Relaxed point defects in K3CaMg5Al3P8 (P1)

Each is one defect in a periodic cell, named by the atoms that it adds and removes. Nearby atoms may have rearranged, and its site needn't be the most stable one. Unless it was free, the lattice is the bulk crystal's, which may come from another functional.

One interstitial P atom (Al9Ca3K9Mg15P25, charge -2, atomic moments summing to 0.3 μB), loosely relaxed in r2SCAN:
61
Lattice="-7.2421 -0.0698 7.5441 -7.2466 8.3544 -0.0098 -7.1628 -8.3218 -7.4639" pbc="T T T"
P -10.258 -5.149 -5.368
P -10.109 -1.06 -5.422
P -13.84 1.018 -5.206
Mg -7.843 -5.176 -4.716
Mg -11.458 -3.052 -4.705
Mg -11.271 1.221 -4.739
Al -14.998 -0.989 -4.633
Al -10.261 -5.198 -2.899
Mg -13.816 -3.147 -2.798
Mg -6.558 -3.13 -2.819
Mg -17.44 -1.028 -2.829
Mg -10.247 -0.991 -2.819
Al -13.828 1.145 -2.82
Al -6.679 1.112 -2.836
P -11.485 -7.177 -2.214
P -7.775 -0.982 -2.199
P -14.948 -0.929 -2.193
P -7.86 3.117 -2.168
P -7.931 -5.239 -2.128
P -11.31 -3.213 -2.087
P -4.122 -3.14 -2.138
P -11.487 1.189 -2.148
Al -10.23 3.218 -1.744
Ca -8.728 5.76 -0.077
K -12.752 -5.258 0.009
K -12.604 -1.084 0
K -5.397 -1.067 -0.004
K -19.744 -0.933 0.049
K -16.267 0.953 -0.044
K -1.818 1.118 -0.006
Ca -9.108 -3.26 0.066
K -8.999 0.809 0.066
K -5.587 3.129 0.053
Ca -16.304 -3.164 0.192
K -12.942 2.989 0.165
P -9.954 3.612 0.663
P -17.481 3.12 1.709
P -13.941 -3.102 2.102
P -10.079 -1.269 2.1
P -13.947 5.283 2.093
P -6.752 5.356 2.092
P -10.098 7.306 2.059
P -14.06 0.835 2.318
P -6.774 0.98 2.263
P -10.693 2.718 2.539
Mg -11.366 5.134 2.501
Mg -8.141 3.189 2.59
Mg -4.248 0.994 2.699
Mg -11.356 -3.354 2.835
Al -7.815 -1.113 2.836
Mg -15.303 3.124 2.845
Al -15.113 -1.179 2.887
Mg -11.654 0.539 2.851
Al -6.68 1.147 4.635
Mg -10.186 -1.105 4.714
Mg -13.708 5.133 4.663
Al -10.357 3.068 4.818
P -7.694 -0.964 5.293
P -11.572 1.021 5.417
P -8 3.096 5.365
P -11.286 5.123 5.534

One interstitial K atom (Al9Ca3K10Mg15P24, charge +1), loosely relaxed in r2SCAN:
61
Lattice="-7.2421 -0.0698 7.5441 -7.2466 8.3544 -0.0098 -7.1628 -8.3218 -7.4639" pbc="T T T"
P -10.238 -5.187 -5.368
P -10.068 -1.087 -5.413
P -13.89 0.963 -5.349
Mg -11.391 1.013 -4.758
Mg -7.839 -5.182 -4.734
Mg -11.433 -3.09 -4.708
Al -15.032 -1.068 -4.686
Al -7.848 -1.078 -4.563
Al -13.844 1.109 -3.033
Al -10.247 -5.235 -2.921
Al -10.281 3.18 -2.874
Mg -13.784 -3.164 -2.775
Mg -17.417 -1.008 -2.805
Mg -10.233 -1.019 -2.783
Mg -6.574 -3.152 -2.749
Al -6.657 1.121 -2.632
P -11.503 -7.198 -2.221
P -14.926 -0.928 -2.233
P -11.537 1.188 -2.198
P -7.908 -5.305 -2.122
P -11.255 -3.266 -2.073
P -4.042 -3.156 -2.075
P -7.782 -0.99 -2.08
P -7.976 3.148 -2.02
K -13.87 1.008 -0.152
K -12.405 -1.432 0.041
K -19.824 -1.06 0.017
K -5.391 -0.993 0.025
K -1.842 1.048 -0.028
K -16.727 1.07 0.025
K -12.7 -5.264 0.069
K -9.117 1.052 0.052
K -5.509 3.129 0.056
K -12.52 3.509 0.076
Ca -9.046 5.211 0.109
Ca -16.31 -3.225 0.188
Ca -9.005 -3.144 0.173
P -10.122 7.223 2.032
P -10.098 -1.123 2.113
P -6.753 5.292 2.063
P -13.954 -3.076 2.173
P -17.515 3.144 2.208
P -10.319 3.136 2.201
P -13.978 5.294 2.157
P -6.745 0.932 2.272
P -13.972 0.899 2.596
Mg -4.236 0.955 2.686
Mg -11.448 0.96 2.829
Mg -7.911 3.131 2.805
Mg -11.451 -3.116 2.877
Al -7.847 -1.09 2.894
Mg -15.115 3.131 2.909
Mg -11.477 5.25 2.854
Mg -10.226 -1.027 4.748
Al -6.683 1.082 4.666
Al -10.311 3.111 4.662
Mg -13.832 5.173 4.795
P -7.762 -0.979 5.341
P -11.516 1.128 5.414
P -7.975 3.074 5.415
P -11.315 5.116 5.485

One interstitial Ca atom (Al9Ca4K9Mg15P24, charge +2), loosely relaxed in r2SCAN:
61
Lattice="-7.2421 -0.0698 7.5441 -7.2466 8.3544 -0.0098 -7.1628 -8.3218 -7.4639" pbc="T T T"
P -10.101 -1.073 -5.42
P -10.258 -5.158 -5.329
P -13.924 0.978 -5.192
Mg -11.445 0.978 -4.753
Mg -7.876 -5.214 -4.668
Mg -11.459 -3.074 -4.686
Al -15.037 -1.054 -4.615
Al -10.277 -5.204 -2.871
Al -6.642 1.079 -2.85
Mg -6.624 -3.164 -2.769
Mg -17.417 -0.985 -2.785
Mg -10.236 -1.038 -2.799
Al -13.906 1.098 -2.796
Al -10.411 2.985 -2.818
Mg -13.798 -3.147 -2.73
P -11.48 -7.199 -2.169
P -14.973 -0.958 -2.162
P -7.759 -0.957 -2.176
P -7.96 3.096 -2.167
P -7.947 -5.257 -2.051
P -4.09 -3.206 -2.098
P -11.563 1.093 -2.138
P -11.296 -3.226 -2.015
Ca -9.076 -3.182 -0.005
K -12.643 -1.056 -0.001
K -5.394 -1 -0.003
K -16.316 0.986 0.023
K -9.062 1.039 0.004
K -1.819 1.075 0.004
K -12.722 3.1 0.047
K -12.712 -5.302 0.08
K -19.836 -0.998 0.052
K -5.498 3.149 0.052
Ca -16.315 -3.201 0.194
Ca -9.101 5.179 0.238
P -10.121 7.243 2.033
P -14.046 -3.113 2.114
P -10.074 -1.142 2.129
P -10.297 3.143 2.143
P -6.764 5.32 2.073
P -6.665 1.023 2.228
P -17.512 3.139 2.246
P -13.967 5.287 2.155
P -13.894 0.79 2.288
Mg -11.67 -3.114 2.713
Mg -11.424 0.983 2.738
Mg -4.175 0.978 2.717
Mg -15.014 2.904 2.704
Al -7.733 -0.929 2.776
Mg -7.891 3.171 2.805
Mg -11.445 5.254 2.795
Al -15.115 -1.155 2.904
Ca -16.263 5.186 3.841
Al -10.274 3.121 4.608
Al -6.635 1.113 4.656
Mg -10.352 -0.855 4.819
Mg -13.593 5.141 4.852
P -7.766 -1 5.263
P -11.574 1.211 5.348
P -7.969 3.042 5.392
P -11.222 5.115 5.481

One interstitial Ca atom (Al9Ca4K9Mg15P24, charge +1, atomic moments summing to 0.3 μB), loosely relaxed in r2SCAN:
61
Lattice="-7.2421 -0.0698 7.5441 -7.2466 8.3544 -0.0098 -7.1628 -8.3218 -7.4639" pbc="T T T"
P -10.089 -1.088 -5.421
P -10.255 -5.163 -5.332
P -13.914 0.972 -5.198
Mg -11.423 0.974 -4.752
Mg -7.87 -5.223 -4.668
Mg -11.456 -3.077 -4.685
Al -15.041 -1.052 -4.62
Al -10.276 -5.211 -2.87
Al -6.675 1.063 -2.854
Mg -6.611 -3.182 -2.759
Mg -17.43 -0.981 -2.79
Mg -10.222 -1.045 -2.795
Al -13.897 1.092 -2.8
Al -10.37 2.965 -2.825
Mg -13.799 -3.137 -2.732
P -11.498 -7.191 -2.175
P -14.979 -0.952 -2.164
P -7.757 -1.002 -2.164
P -7.946 3.067 -2.168
P -7.943 -5.273 -2.057
P -4.081 -3.204 -2.101
P -11.555 1.08 -2.143
P -11.295 -3.233 -2.017
Ca -9.057 -3.169 0.038
K -12.632 -1.062 0.005
K -19.844 -1.005 0.04
K -5.401 -1.007 0.003
K -16.313 0.993 0.034
K -9.057 1.037 0.001
K -1.829 1.076 -0.011
K -12.721 3.102 0.047
K -5.509 3.155 0.043
K -12.705 -5.302 0.085
Ca -16.311 -3.212 0.183
Ca -9.079 5.191 0.163
P -10.123 7.244 2.033
P -14.031 -3.132 2.115
P -10.081 -1.13 2.136
P -10.301 3.155 2.134
P -6.761 5.328 2.074
P -6.668 1.05 2.215
P -17.496 3.129 2.249
P -13.973 5.288 2.172
P -13.892 0.773 2.279
Mg -11.649 -3.115 2.73
Mg -11.429 0.99 2.741
Mg -4.189 0.978 2.711
Mg -14.992 2.898 2.722
Al -7.746 -0.895 2.8
Mg -7.905 3.188 2.799
Mg -11.461 5.253 2.791
Al -15.097 -1.173 2.911
Ca -16.248 5.196 3.862
Al -6.676 1.139 4.646
Al -10.298 3.125 4.606
Mg -10.358 -0.839 4.813
Mg -13.625 5.128 4.876
P -7.775 -0.955 5.271
P -11.595 1.214 5.344
P -7.984 3.081 5.397
P -11.235 5.126 5.483

One interstitial Mg atom (Al9Ca3K9Mg16P24, charge +1, atomic moments summing to 0.2 μB), relaxed in r2SCAN:
61
Lattice="-7.2421 -0.0698 7.5441 -7.2466 8.3544 -0.0098 -7.1628 -8.3218 -7.4639" pbc="T T T"
P -10.087 -1.072 -5.384
P -10.254 -5.162 -5.301
P -13.903 0.976 -5.167
Mg -11.456 -3.073 -4.657
Mg -11.412 1.006 -4.71
Mg -7.865 -5.219 -4.64
Al -15.043 -1.052 -4.588
Al -10.265 -5.207 -2.838
Mg -17.432 -0.994 -2.752
Mg -10.224 -1.039 -2.759
Al -13.882 1.097 -2.77
Al -6.645 1.075 -2.793
Al -10.343 3.039 -2.783
Mg -6.6 -3.179 -2.725
Mg -13.795 -3.137 -2.702
P -11.48 -7.188 -2.13
P -4.025 -3.192 -2.083
P -7.753 -0.993 -2.133
P -14.972 -0.95 -2.131
P -11.533 1.114 -2.118
P -7.957 3.137 -2.149
P -7.927 -5.273 -2.031
P -11.288 -3.23 -1.985
K -12.624 -1.053 0.045
K -5.403 -1.007 0.038
K -9.04 1.038 0.038
K -1.814 1.063 0.023
K -12.696 -5.29 0.118
Ca -9.052 -3.174 0.069
K -19.839 -0.999 0.072
K -16.295 1.004 0.07
K -12.711 3.103 0.083
K -5.513 3.132 0.07
Ca -9.097 5.203 0.147
Ca -16.319 -3.21 0.205
P -6.768 5.325 2.102
P -10.132 7.239 2.072
P -14.027 -3.123 2.15
P -10.053 -1.191 2.188
P -10.309 3.139 2.175
P -14.026 5.275 2.19
P -13.89 0.789 2.342
P -6.689 1.026 2.296
P -17.468 3.184 2.284
Mg -11.645 -3.118 2.781
Mg -11.414 0.96 2.797
Mg -4.196 0.98 2.757
Mg -14.989 2.932 2.782
Mg -7.907 3.187 2.841
Mg -11.481 5.243 2.825
Al -7.74 -0.963 2.863
Al -15.095 -1.168 2.951
Mg -9.047 -3.179 3.776
Al -10.299 3.126 4.646
Al -6.661 1.127 4.716
Mg -10.307 -0.907 4.847
Mg -13.702 5.145 4.855
P -7.78 -1.024 5.311
P -11.553 1.184 5.38
P -7.985 3.088 5.438
P -11.284 5.118 5.504

One interstitial Al atom (Al10Ca3K9Mg15P24, charge +2, atomic moments summing to 0.4 μB), loosely relaxed in r2SCAN:
61
Lattice="-7.2421 -0.0698 7.5441 -7.2466 8.3544 -0.0098 -7.1628 -8.3218 -7.4639" pbc="T T T"
P -10.101 -1.037 -5.42
P -10.267 -5.151 -5.332
P -13.905 0.986 -5.192
Mg -7.882 -5.216 -4.682
Mg -11.464 -3.056 -4.697
Mg -11.424 1.027 -4.72
Al -15.048 -1.051 -4.615
Al -10.273 -5.193 -2.879
Mg -6.598 -3.177 -2.777
Mg -17.446 -1.003 -2.768
Mg -10.243 -1.011 -2.801
Al -6.614 1.042 -2.811
Al -13.883 1.109 -2.799
Al -10.279 3.063 -2.798
Mg -13.805 -3.13 -2.734
P -11.464 -7.172 -2.151
P -4.001 -3.194 -2.158
P -7.759 -0.996 -2.163
P -14.979 -0.941 -2.164
P -7.929 -5.253 -2.067
P -11.523 1.154 -2.148
P -7.93 3.066 -2.145
P -11.297 -3.21 -2.03
Ca -9.02 -3.155 -0.13
K -12.639 -1.043 -0.011
K -5.393 -1.007 0.01
K -16.28 1.017 0.03
K -9.047 1.019 0.032
K -1.817 1.072 0.018
K -5.508 3.13 0.048
K -12.701 -5.275 0.08
K -19.832 -0.996 0.056
K -12.718 3.1 0.051
Ca -16.341 -3.204 0.152
Ca -9.104 5.186 0.212
P -14.065 -3.112 2.097
P -10.023 -1.242 2.147
P -14.076 5.275 2.146
P -6.778 5.32 2.075
P -10.149 7.224 2.054
P -10.327 3.115 2.162
P -17.43 3.246 2.239
P -13.875 0.777 2.316
P -6.687 1.015 2.268
Mg -11.718 -3.107 2.727
Mg -4.19 0.982 2.732
Mg -11.411 0.932 2.806
Mg -14.962 2.907 2.803
Mg -7.915 3.175 2.822
Mg -11.502 5.226 2.841
Al -15.118 -1.158 2.909
Al -7.717 -0.95 2.901
Al -9.128 -3.193 3.416
Al -10.308 3.112 4.64
Al -6.631 1.149 4.697
Mg -10.222 -0.959 4.839
Mg -13.813 5.153 4.84
P -7.73 -0.952 5.318
P -11.528 1.131 5.37
P -7.987 3.086 5.416
P -11.336 5.101 5.466

P in place of one K atom (Al9Ca3K8Mg15P25, charge +2), relaxed in r2SCAN:
60
Lattice="-7.2421 -0.0698 7.5441 -7.2466 8.3544 -0.0098 -7.1628 -8.3218 -7.4639" pbc="T T T"
P -9.918 -0.891 -5.466
P -10.255 -5.102 -5.361
P -13.994 0.961 -5.158
Mg -7.89 -5.194 -4.655
Mg -11.511 -3.085 -4.702
Al -15.092 -1.08 -4.59
Mg -11.607 0.945 -4.617
Al -7.73 -1.204 -4.529
Al -10.28 -5.211 -2.862
Mg -13.822 -3.15 -2.765
Al -6.737 1.114 -2.775
Al -10.256 3.026 -2.795
Mg -6.532 -3.266 -2.739
Mg -10.199 -0.979 -2.712
Mg -17.468 -0.947 -2.73
Al -13.986 1.081 -2.728
P -11.516 -7.158 -2.166
P -4.027 -3.29 -2.154
P -11.29 -3.181 -2.097
P -15.019 -0.994 -2.12
P -7.723 -1.014 -2.148
P -11.552 1.126 -2.118
P -7.95 3.108 -2.075
P -7.979 -5.279 -2.025
Ca -16.249 -3.18 -0.025
Ca -9.004 -3.212 -0.006
K -12.678 -1.061 0.004
K -19.832 -0.955 0.016
K -5.358 -1.013 -0.01
K -9.049 1.02 0.037
K -1.887 1.073 -0.032
K -5.485 3.111 0.015
K -12.699 -5.312 0.057
K -12.783 3.093 0.054
Ca -9.104 5.224 0.147
P -16.259 1.02 1.294
P -10.111 -1.215 2.01
P -6.78 5.328 2.048
P -13.913 -3.154 2.142
P -10.332 3.149 2.108
P -13.978 5.318 2.089
P -10.152 7.255 2.053
P -17.381 2.829 2.152
P -14.158 0.899 2.3
P -6.745 0.933 2.251
Mg -11.374 0.939 2.653
Mg -4.242 1.003 2.728
Mg -11.441 -3.176 2.81
Mg -7.909 3.132 2.769
Mg -11.498 5.268 2.799
Al -7.856 -1.085 2.853
Mg -15.038 3.268 2.95
Al -10.346 3.119 4.571
Mg -10.256 -1.095 4.665
Al -6.68 1.09 4.651
Mg -13.823 5.238 4.789
P -11.617 1.085 5.176
P -7.81 -0.966 5.31
P -8.022 3.064 5.375
P -11.35 5.105 5.447

P in place of one K atom (Al9Ca3K8Mg15P25, charge +4), loosely relaxed in r2SCAN:
60
Lattice="-7.2421 -0.0698 7.5441 -7.2466 8.3544 -0.0098 -7.1628 -8.3218 -7.4639" pbc="T T T"
P -10.21 -5.174 -5.327
P -10.115 -1.102 -5.317
P -13.931 0.926 -5.216
Mg -11.467 1.034 -4.865
Mg -7.703 -5.182 -4.809
Mg -11.509 -3.114 -4.832
Al -15.028 -1.054 -4.56
Al -10.038 -5.2 -3.001
Al -13.902 1.109 -2.851
Mg -6.565 -3.153 -2.826
Mg -10.154 -0.855 -2.786
Al -6.67 1.084 -2.803
Mg -13.878 -3.232 -2.709
Mg -17.342 -1.21 -2.691
Al -10.318 3.129 -2.369
P -11.542 1.188 -2.239
P -7.869 -5.251 -2.106
P -4.08 -3.204 -2.123
P -14.902 -0.989 -2.113
P -7.751 -0.989 -2.12
P -8.005 3.1 -2.145
P -11.548 -6.9 -1.859
P -11.259 -3.419 -1.833
P -11.483 -5.171 -0.569
K -16.14 0.874 0.023
K -1.875 1.031 0.037
Ca -16.217 -3.245 0.146
Ca -8.876 -2.968 0.066
K -19.869 -1.037 0.085
K -12.589 -0.972 0.068
K -5.379 -0.997 0.05
K -8.988 1.037 0.12
K -12.796 3.095 0.116
K -5.569 3.071 0.059
Ca -9.137 5.255 0.244
P -10.65 -5.209 1.339
P -13.94 -3.044 2.101
P -10.093 -1.117 2.105
P -6.81 5.271 2.144
P -10.355 3.157 2.16
P -14.06 5.283 2.15
P -10.177 7.264 2.234
P -14.031 0.924 2.356
P -6.709 0.933 2.453
Mg -11.473 -3.118 2.715
Mg -4.236 1.025 2.728
Mg -11.48 0.974 2.772
Mg -15.159 3.127 2.823
Al -15.066 -1.15 2.939
Mg -7.975 3.121 2.864
Mg -11.561 5.219 2.872
Al -7.87 -1.094 2.961
Al -10.378 3.092 4.646
Mg -10.273 -1.032 4.721
Al -6.868 1.127 4.816
Mg -13.899 5.183 4.81
P -7.818 -0.99 5.422
P -11.587 1.108 5.351
P -8.072 3.079 5.487
P -11.405 5.069 5.536

P in place of one K atom (Al9Ca3K8Mg15P25, charge -2), loosely relaxed in r2SCAN:
60
Lattice="-7.2421 -0.0698 7.5441 -7.2466 8.3544 -0.0098 -7.1628 -8.3218 -7.4639" pbc="T T T"
P -10.11 -1.048 -5.413
P -10.261 -5.148 -5.292
P -13.94 0.873 -5.128
Mg -7.755 -5.189 -4.899
Mg -11.473 1.044 -4.774
Mg -11.544 -3.07 -4.609
Al -14.978 -1.194 -4.59
Al -10.217 -5.215 -2.871
Al -6.597 1.13 -2.854
Al -10.259 3.126 -2.878
Mg -17.398 -1.031 -2.808
Mg -10.194 -0.992 -2.801
Al -13.88 1.035 -2.784
Mg -6.553 -3.206 -2.669
P -11.453 -7.203 -2.19
P -7.694 -0.925 -2.209
P -11.493 1.152 -2.158
P -7.905 -5.309 -2.072
P -14.927 -1.076 -2.148
P -7.912 3.101 -2.11
P -11.151 -3.194 -2.034
P -4.002 -3.221 -2.003
Mg -13.689 -3.384 -1.872
K -5.345 -1.016 -0.025
K -19.834 -0.915 0.021
K -16.343 1.021 0.024
K -9.026 1.01 0
K -1.675 1.14 0.009
K -12.726 3.074 0.045
K -5.45 3.092 0.007
K -12.611 -1.075 0.088
Ca -9.047 5.175 0.114
Ca -9.176 -3.321 0.175
Ca -16.506 -3.208 0.195
P -13.976 -4.18 0.552
P -6.74 5.29 1.882
P -10.084 7.205 2.025
P -10.06 -1.16 2.08
P -10.274 3.117 2.082
P -13.972 5.271 2.067
P -6.666 0.9 2.205
P -17.521 3.111 2.222
P -13.928 0.968 2.284
P -13.84 -2.91 2.374
Mg -11.408 0.935 2.721
Mg -4.163 0.952 2.713
Mg -11.473 5.219 2.741
Al -7.8 -1.103 2.832
Mg -15.119 3.129 2.834
Mg -7.81 3.182 2.753
Mg -11.404 -3.148 2.889
Al -15.11 -1.014 2.905
Al -10.263 3.071 4.533
Al -6.62 1.056 4.617
Mg -10.192 -1.071 4.722
Mg -13.817 5.146 4.73
P -7.99 2.92 5.241
P -7.722 -1.012 5.283
P -11.494 1.105 5.294
P -11.325 5.058 5.376

P in place of one K atom (Al9Ca3K8Mg15P25, charge -4), relaxed in r2SCAN:
60
Lattice="-7.2421 -0.0698 7.5441 -7.2466 8.3544 -0.0098 -7.1628 -8.3218 -7.4639" pbc="T T T"
P -10.063 -1.048 -5.573
P -10.2 -5.392 -5.442
P -13.835 0.949 -5.288
Mg -11.191 -3.16 -4.779
Mg -11.305 1.026 -4.763
Mg -7.822 -5.26 -4.701
Al -15.008 -1.072 -4.706
Al -8.032 -1.017 -4.428
Al -10.11 -5.483 -3.042
Mg -17.419 -1.093 -2.858
Al -13.798 1.114 -2.854
Al -10.418 3.364 -2.911
Al -6.767 1.165 -2.697
Mg -6.596 -3.149 -2.578
Mg -13.428 -2.972 -2.473
P -10.956 -3.545 -2.303
P -14.993 -0.883 -2.339
P -11.453 -7.327 -2.192
P -11.502 1.333 -2.247
P -7.87 -5.39 -2.09
Mg -10.77 -1.056 -2.061
P -15.075 -5.217 -2.048
P -7.954 -0.902 -2.004
P -8.025 3.221 -2.035
P -4.104 -3.162 -1.766
P -12.488 -1.808 -0.236
K -1.793 1.032 -0.06
K -12.619 -5.251 -0.007
K -19.741 -1.092 0.035
K -5.477 -0.983 0.031
K -16.231 1.079 0.05
K -5.443 3.172 0.038
Ca -9.382 -3.008 0.114
Ca -15.331 -2.537 0.067
K -9.198 1.102 0.081
K -12.804 2.937 0.135
Ca -9.108 5.147 0.143
Mg -11.815 -2.735 2.017
P -10.127 7.161 1.968
P -14.016 5.299 2.129
P -6.677 5.304 2.069
P -10.026 -1.026 2.247
P -10.3 3.09 2.213
P -17.647 3.333 2.208
P -6.733 0.95 2.295
P -14.167 -3.081 2.536
P -14.079 0.938 2.5
Mg -4.237 0.864 2.676
Mg -11.554 0.901 2.786
Mg -11.52 5.188 2.766
Mg -15.236 3.176 2.886
Mg -7.845 3.226 2.87
Al -7.831 -1.077 2.955
Al -6.644 1.089 4.693
Al -10.297 3.079 4.66
Mg -10.289 -1.152 4.767
Mg -13.829 5.169 4.76
P -7.738 -0.983 5.388
P -11.574 1.102 5.386
P -11.34 5.074 5.386

P in place of one K atom (Al9Ca3K8Mg15P25, charge +3, atomic moments summing to 0.5 μB), loosely relaxed in r2SCAN:
60
Lattice="-7.2421 -0.0698 7.5441 -7.2466 8.3544 -0.0098 -7.1628 -8.3218 -7.4639" pbc="T T T"
P -10.213 -5.167 -5.319
P -10.124 -1.096 -5.313
P -13.922 0.93 -5.202
Mg -11.452 1.063 -4.859
Mg -7.717 -5.184 -4.791
Mg -11.508 -3.116 -4.802
Al -15.033 -1.055 -4.558
Al -10.062 -5.197 -2.971
Mg -6.566 -3.151 -2.82
Mg -10.171 -0.903 -2.768
Al -13.895 1.108 -2.838
Al -6.67 1.09 -2.823
Mg -13.855 -3.226 -2.697
Mg -17.372 -1.145 -2.679
Al -10.318 3.125 -2.363
P -11.531 1.18 -2.221
P -8.011 3.101 -2.174
P -7.874 -5.255 -2.095
P -4.077 -3.209 -2.116
P -14.913 -0.989 -2.115
P -7.748 -0.981 -2.128
P -11.539 -6.921 -1.883
P -11.261 -3.411 -1.851
P -11.636 -5.167 -0.478
K -5.384 -0.997 0.046
K -16.154 0.874 0.015
K -1.862 1.035 0.034
Ca -8.899 -2.996 0.06
K -19.871 -1.037 0.086
K -12.594 -0.988 0.067
K -8.98 1.031 0.116
K -12.79 3.098 0.119
K -5.568 3.076 0.051
Ca -16.22 -3.249 0.156
Ca -9.136 5.262 0.249
P -10.543 -5.204 1.362
P -13.943 -3.048 2.114
P -10.098 -1.123 2.102
P -14.044 5.284 2.141
P -6.807 5.273 2.14
P -10.345 3.158 2.159
P -10.175 7.273 2.223
P -14.026 0.923 2.342
P -6.701 0.929 2.437
Mg -11.473 -3.148 2.705
Mg -4.231 1.031 2.739
Mg -11.479 0.972 2.766
Mg -15.215 3.126 2.76
Al -15.076 -1.148 2.933
Al -7.87 -1.098 2.944
Mg -7.962 3.117 2.866
Mg -11.551 5.227 2.868
Al -10.366 3.098 4.646
Mg -10.262 -1.036 4.714
Al -6.813 1.129 4.814
Mg -13.895 5.178 4.787
P -11.585 1.11 5.345
P -7.807 -0.988 5.406
P -8.058 3.074 5.48
P -11.397 5.078 5.525

P in place of one K atom (Al9Ca3K8Mg15P25, charge -1, atomic moments summing to 0.5 μB), relaxed in r2SCAN:
60
Lattice="-7.2421 -0.0698 7.5441 -7.2466 8.3544 -0.0098 -7.1628 -8.3218 -7.4639" pbc="T T T"
P -10.092 -1.075 -5.442
P -10.194 -5.153 -5.332
P -13.922 0.854 -5.137
Mg -7.72 -5.24 -4.811
Mg -11.455 1.018 -4.78
Mg -11.498 -3.092 -4.645
Al -14.998 -1.188 -4.575
Al -10.211 -5.224 -2.881
Al -6.599 1.14 -2.857
Al -10.256 3.113 -2.876
Mg -17.429 -1.022 -2.807
Mg -10.196 -1.015 -2.804
Al -13.86 1.028 -2.786
Mg -6.535 -3.205 -2.633
P -11.458 -7.188 -2.188
P -7.691 -0.935 -2.245
P -11.486 1.137 -2.168
P -7.895 -5.308 -2.088
Mg -13.73 -3.321 -2.106
P -14.959 -1.046 -2.129
P -7.917 3.1 -2.106
P -11.18 -3.222 -2.027
P -4.009 -3.225 -2.009
K -19.836 -0.95 0.023
K -5.362 -1.003 -0.012
K -16.355 1.033 0.018
K -9.027 1.002 0
K -1.701 1.071 0.014
K -12.715 3.067 0.047
K -5.461 3.102 0.021
Ca -16.432 -3.185 0.083
K -12.605 -1.027 0.051
Ca -9.046 5.166 0.135
Ca -9.18 -3.311 0.201
P -13.784 -4.116 0.548
P -6.737 5.272 1.972
P -10.093 7.205 2.035
P -10.087 -1.162 2.087
P -10.283 3.118 2.099
P -13.982 5.277 2.066
P -6.688 0.914 2.24
P -17.524 3.095 2.219
P -13.925 0.98 2.273
P -13.878 -2.928 2.351
Mg -11.411 0.94 2.731
Mg -4.169 0.965 2.709
Mg -11.485 5.221 2.746
Al -7.816 -1.104 2.845
Mg -15.12 3.137 2.838
Mg -7.844 3.163 2.785
Mg -11.385 -3.17 2.906
Al -15.115 -0.967 2.879
Al -6.629 1.067 4.649
Al -10.295 3.076 4.551
Mg -10.203 -1.066 4.731
Mg -13.829 5.151 4.734
P -7.732 -1.006 5.293
P -11.507 1.104 5.306
P -8.025 2.943 5.309
P -11.339 5.068 5.39

P in place of one Ca atom (Al9Ca2K9Mg15P25, charge +1), loosely relaxed in r2SCAN:
60
Lattice="-7.2421 -0.0698 7.5441 -7.2466 8.3544 -0.0098 -7.1628 -8.3218 -7.4639" pbc="T T T"
P -10.044 -1.05 -5.515
P -10.233 -5.153 -5.412
P -13.883 0.954 -5.315
Mg -11.46 -3.061 -4.761
Mg -11.421 0.938 -4.797
Mg -7.828 -5.207 -4.745
Al -15.043 -1.068 -4.693
Al -10.238 -5.158 -2.917
Al -13.88 1.12 -2.907
Al -6.613 1.072 -2.858
Mg -13.789 -3.135 -2.827
Mg -10.196 -1.056 -2.823
Mg -17.431 -0.993 -2.804
Al -10.266 3.196 -2.774
Mg -6.734 -3.164 -2.686
P -7.736 -0.901 -2.261
P -11.49 1.189 -2.276
P -11.454 -7.162 -2.183
P -7.919 -5.322 -2.19
P -11.341 -3.204 -2.185
P -14.957 -0.945 -2.24
P -4.117 -3.205 -1.963
P -7.934 3.087 -2.046
K -12.552 -1.084 -0.057
K -12.579 -5.157 0.033
K -19.773 -1.022 0.005
K -5.508 -1.024 0.011
K -9.064 0.902 0.002
K -16.262 1.121 -0.018
K -1.838 1.075 -0.016
K -12.838 3.087 0.015
K -5.486 3.081 0.016
Ca -16.27 -3.197 0.15
Ca -9.13 5.159 0.161
P -9.106 -3.225 1.349
P -6.799 5.293 1.975
P -10.174 7.223 2.008
P -13.961 -3.068 2.12
P -10.329 3.08 2.114
P -10.003 -1.296 2.206
P -14.179 5.297 2.179
P -13.917 0.911 2.254
P -6.721 0.95 2.303
P -17.433 3.303 2.272
Mg -4.196 1.002 2.71
Mg -11.477 0.958 2.758
Mg -7.909 3.147 2.778
Mg -11.437 5.198 2.81
Al -15.061 -1.103 2.865
Mg -11.636 -3.111 3.02
Al -7.78 -0.987 3.048
Mg -15.045 3.011 2.968
Al -10.295 3.073 4.604
Al -6.625 1.142 4.717
Mg -10.21 -1.116 4.867
Mg -13.882 5.16 4.869
P -11.505 1.073 5.294
P -7.734 -0.949 5.413
P -7.982 3.091 5.385
P -11.354 5.077 5.385
